Relaxed structures: I4/mcm Cr5B3(101) on C2/c Cu6Sn5(001)

4 cells of Cr5B3(101) on 3 of Cu6Sn5(001), with [010] along [100]; the film is strained by +1.2% and −3.3% in the plane and +0.7% along its normal. The learned potential PET-MAD placed the film on the substrate, for up to three pairs of terminations. DFT then relaxed up to 6 Å on each side of the interface, with the rest of the substrate held and the rest of the film rigid, and the same atoms of each slab alone.

The interface (B60Cr100Cu54Sn45), relaxed in r2SCAN+rVV10:
259
Lattice="9.1285 6.0363 0 -10.5517 6.0363 0 0 0 40.32" pbc="T T F"
Sn -2.163 1.266 7.265
Sn -6.155 7.302 7.265
Sn 0.405 7.302 7.265
Cu -6.232 4.803 7.891
Cu 0.328 4.803 7.891
Cu 6.888 4.803 7.891
Sn 0.758 2.23 8.111
Sn -3.234 8.266 8.111
Sn 3.326 8.266 8.111
Cu -8.357 6.105 8.216
Cu -1.796 6.104 8.216
Cu 4.763 6.104 8.216
Cu -1.623 3.542 8.576
Cu 4.937 3.542 8.576
Cu 0.946 9.578 8.576
Sn -3.926 4.811 8.995
Sn 2.634 4.811 8.995
Sn -1.358 10.848 8.995
Cu -3.457 2.123 9.54
Cu 3.103 2.123 9.54
Cu -0.889 8.159 9.54
Sn -6.994 5.542 10.348
Sn -0.434 5.542 10.348
Sn 6.126 5.542 10.348
Cu 1.204 0.843 10.569
Cu -2.787 6.88 10.569
Cu 3.773 6.88 10.569
Sn -1.115 2.159 10.781
Sn -5.107 8.196 10.781
Sn 1.453 8.196 10.781
Cu -4.653 5.558 11.567
Cu 1.907 5.558 11.567
Cu -2.085 11.595 11.567
Sn -4.183 2.969 11.917
Sn 2.377 2.969 11.917
Sn -1.614 9.005 11.917
Cu -6.555 4.127 12.507
Cu 0.005 4.127 12.507
Cu -3.986 10.164 12.507
Cu 0.27 1.588 12.962
Sn -8.841 5.446 12.962
Sn -2.281 5.446 12.962
Sn 4.279 5.446 12.962
Cu -3.721 7.624 12.962
Cu 2.839 7.624 12.962
Cu -1.963 2.826 13.417
Cu -5.954 8.862 13.417
Cu 0.606 8.862 13.417
Sn -5.775 6.204 14.007
Sn 0.785 6.204 14.007
Sn 7.345 6.204 14.007
Cu -8.025 7.674 14.334
Cu -1.465 7.674 14.334
Cu 5.095 7.674 14.334
Sn 0.283 3.122 15.103
Sn -3.708 9.158 15.103
Sn 2.852 9.158 15.103
Cu 0.612 0.405 15.39
Cu -3.379 6.441 15.39
Cu 3.181 6.441 15.39
Sn 3.521 3.703 15.602
Sn -3.119 3.757 15.67
Sn -0.501 9.762 15.707
Cu 1.223 5.181 16.43
Cu -2.741 11.199 16.443
Cu -5.293 5.176 16.477
Sn -0.969 6.628 16.713
Sn 5.559 6.585 16.694
Sn -7.597 6.588 16.77
Cu -0.945 3.975 17.291
Cu 5.726 3.997 17.34
Cu 3.43 5.223 17.681
Sn 2.046 7.501 17.704
Cu 1.892 10.17 17.703
Sn -0.643 1.289 17.828
Sn -4.404 7.347 17.844
Cu -0.516 11.235 17.91
Cu 3.873 2.569 18.09
Cu -2.974 2.658 18.086
Cu -3.068 5.125 18.066
Cu -0.203 8.794 18.184
Sn 1.462 3.372 18.42
Cu -1.939 7.245 19.026
Sn -2.766 9.789 18.983
Cu 4.375 7.063 19.099
Sn -5.093 3.721 19.475
Sn 4.139 4.447 20.006
Sn -0.882 5.012 19.994
Cu 2.142 6.342 20.047
Sn -8.104 4.899 20.188
Cu -1.616 11.705 20.153
Cu 0.107 2.018 20.37
Sn -6.07 7.441 20.448
Sn -2.645 1.743 20.456
Cu -3.517 7.705 20.701
Sn -0.034 8.269 20.753
Cu 1.442 4.133 20.864
Cu -4.275 5.445 21.304
Cu 5.93 5.514 21.329
B -2.897 10.518 21.51
B 2.24 7.605 21.663
B -2.382 4.609 21.751
B 1.184 2.368 22.055
Cr -9.242 6.344 22.198
Cr -1.725 6.594 22.223
Cr -4.736 9.304 22.246
Cr 2.843 9.614 22.183
Cr -3.978 3.259 22.272
Cr 0.637 6.222 22.256
Cr 8.113 6.612 22.322
Cr 3.382 3.439 22.377
Cr -6.823 5.835 22.411
Cr -1.472 2.842 22.515
Cr 3.038 5.744 22.456
Cr -2.216 8.825 22.508
B 3.683 7.764 22.622
B -1.532 10.792 22.573
B -0.893 4.805 22.771
B -6.14 7.794 22.852
Cr 0.324 9.969 23.116
Cr -4.231 7.035 23.171
Cr 5.591 7.039 23.168
Cr 0.994 3.993 23.257
B -5.067 4.96 23.431
B 0.249 1.937 23.533
B 4.778 4.926 23.453
B -0.466 7.934 23.484
Cr 7.023 4.86 23.673
Cr 1.748 7.848 23.732
Cr 2.45 1.82 23.795
Cr -2.832 4.852 23.781
B -8.147 5.736 24.014
B -2.857 2.755 24.078
B 1.716 5.774 24.096
B -3.581 8.801 24.061
Cr -4.921 2.99 24.478
Cr -10.186 5.974 24.479
Cr -0.342 6.011 24.532
Cr -5.619 9.026 24.535
Cr -6.202 6.635 24.625
Cr 3.652 6.669 24.607
Cr -1.631 9.69 24.595
Cr -0.937 3.669 24.67
Cr -1.502 1.282 24.788
Cr -6.774 4.286 24.756
Cr 3.056 4.288 24.792
Cr -2.223 7.313 24.764
B 0.987 4.556 25.247
B -4.288 7.559 25.203
B 5.554 7.563 25.197
B 0.285 10.562 25.165
Cr -4.298 5.458 25.52
Cr 5.559 5.454 25.504
Cr 0.285 8.48 25.521
Cr 0.992 2.44 25.555
B 3.194 2.354 25.847
B -2.085 5.384 25.839
B 7.761 5.373 25.804
B 2.487 8.4 25.817
Cr -8.149 6.308 26.13
Cr -3.575 9.342 26.14
Cr -2.88 3.303 26.158
Cr 1.711 6.332 26.159
B -1.64 8.527 26.447
B -0.937 2.486 26.469
B -6.212 5.497 26.455
B 3.642 5.508 26.454
Cr -0.366 4.488 26.912
Cr -5.632 7.504 26.891
Cr 4.211 7.509 26.882
Cr -1.066 10.529 26.879
Cr 2.061 4.1 27.027
Cr -3.215 7.118 27.027
Cr 6.625 7.118 27.027
Cr 1.349 10.136 27.027
Cr -0.099 0.688 27.152
Cr -5.375 3.706 27.152
Cr 4.465 3.706 27.152
Cr -0.811 6.724 27.152
B 0.481 2.694 27.591
B -4.795 5.712 27.591
B 5.045 5.712 27.591
B -0.23 8.73 27.591
Cr 2.415 1.873 27.902
Cr -2.86 4.891 27.902
Cr 6.98 4.891 27.902
Cr 1.704 7.909 27.902
B -3.659 2.821 28.217
B -8.935 5.84 28.217
B 0.905 5.84 28.217
B -4.37 8.858 28.217
Cr -1.443 2.752 28.521
Cr -6.719 5.77 28.521
Cr 3.121 5.77 28.521
Cr -2.155 8.788 28.521
B 3.129 3.654 28.829
B -2.147 6.673 28.829
B 7.693 6.672 28.829
B 2.417 9.691 28.829
Cr 1.055 3.912 29.275
Cr -4.221 6.93 29.275
Cr 5.619 6.93 29.275
Cr 0.343 9.949 29.275
Cr 0.476 1.549 29.398
Cr -4.8 4.567 29.398
Cr 5.04 4.567 29.398
Cr -0.236 7.585 29.398
Cr -0.822 5.208 29.547
Cr -6.098 8.226 29.547
Cr 3.742 8.226 29.547
Cr -1.534 11.245 29.547
B 2.395 2.443 29.98
B -2.881 5.461 29.98
B 6.959 5.461 29.98
B 1.683 8.48 29.98
Cr -2.907 3.367 30.264
Cr -8.183 6.385 30.264
Cr 1.657 6.385 30.264
Cr -3.619 9.403 30.264
B -0.685 3.321 30.601
B -5.961 6.339 30.601
B 3.879 6.339 30.601
B -1.397 9.357 30.601
Cr -1.47 1.276 30.833
Cr -6.746 4.294 30.833
Cr 3.094 4.294 30.833
Cr -2.182 7.312 30.833
B 0.455 0.375 31.211
B -4.821 3.393 31.211
B 5.019 3.393 31.211
B -0.257 6.412 31.211
Cr 1.017 2.394 31.648
Cr -4.259 5.412 31.648
Cr 5.581 5.412 31.648
Cr 0.306 8.431 31.648
Cr 0.614 4.634 31.894
Cr -1.852 5.04 31.893
Cr -4.662 7.652 31.894
Cr 5.178 7.652 31.894
Cr -7.127 8.058 31.893
Cr 2.713 8.058 31.893
Cr -0.098 10.671 31.894
Cr -2.563 11.076 31.893
B -3.444 3.608 32.377
B -8.72 6.626 32.377
B 1.12 6.626 32.377
B -4.156 9.644 32.377
Cr -1.55 2.681 32.529
Cr -6.825 5.699 32.529
Cr 3.015 5.699 32.529
Cr -2.261 8.717 32.529
B 2.32 3.695 32.764
B -2.955 6.713 32.764
B 6.885 6.713 32.764
B 1.609 9.732 32.764
Cr -0.204 0.716 33.107
Cr -5.48 3.734 33.107
Cr 4.36 3.734 33.107
Cr -0.916 6.753 33.107
